Relaxed crystal structures

La3Se4 (I-43d), relaxed in PBE:
{"group": "I-43d", "cell": {"a": 9.097}, "sites": [["La", "12a", 0.375, 0, 0.25], ["Se", "16c", 0.0754, 0.0754, 0.0754]]}

La3S4 (I-43d), relaxed in PBE:
{"group": "I-43d", "cell": {"a": 8.745}, "sites": [["La", "12a", 0.375, 0, 0.25], ["S", "16c", 0.0751, 0.0751, 0.0751]]}

La4Rh3 (I-43d), relaxed in PBE:
{"group": "I-43d", "cell": {"a": 9.015}, "sites": [["Rh", "12a", 0.375, 0, 0.25], ["La", "16c", 0.0556, 0.0556, 0.0556]]}

La4Os3 (I-43d), relaxed in PBE:
{"group": "I-43d", "cell": {"a": 8.938}, "sites": [["Os", "12a", 0.375, 0, 0.25], ["La", "16c", 0.0603, 0.0603, 0.0603]]}

La4Ir3 (I-43d), relaxed in PBE:
{"group": "I-43d", "cell": {"a": 9.011}, "sites": [["Ir", "12a", 0.375, 0, 0.25], ["La", "16c", 0.0586, 0.0586, 0.0586]]}

Gd4Ir3 (I-43d), relaxed in PBE:
{"group": "I-43d", "cell": {"a": 8.662}, "sites": [["Ir", "12a", 0.375, 0, 0.25], ["Gd", "16c", 0.0642, 0.0642, 0.0642]]}

La4Ge3 (I-43d), relaxed in PBE:
{"group": "I-43d", "cell": {"a": 9.385}, "sites": [["Ge", "12a", 0.375, 0, 0.25], ["La", "16c", 0.0667, 0.0667, 0.0667]]}

Y4Pt3 (I-43d), relaxed in PBE:
{"group": "I-43d", "cell": {"a": 8.753}, "sites": [["Pt", "12a", 0.375, 0, 0.25], ["Y", "16c", 0.0629, 0.0629, 0.0629]]}
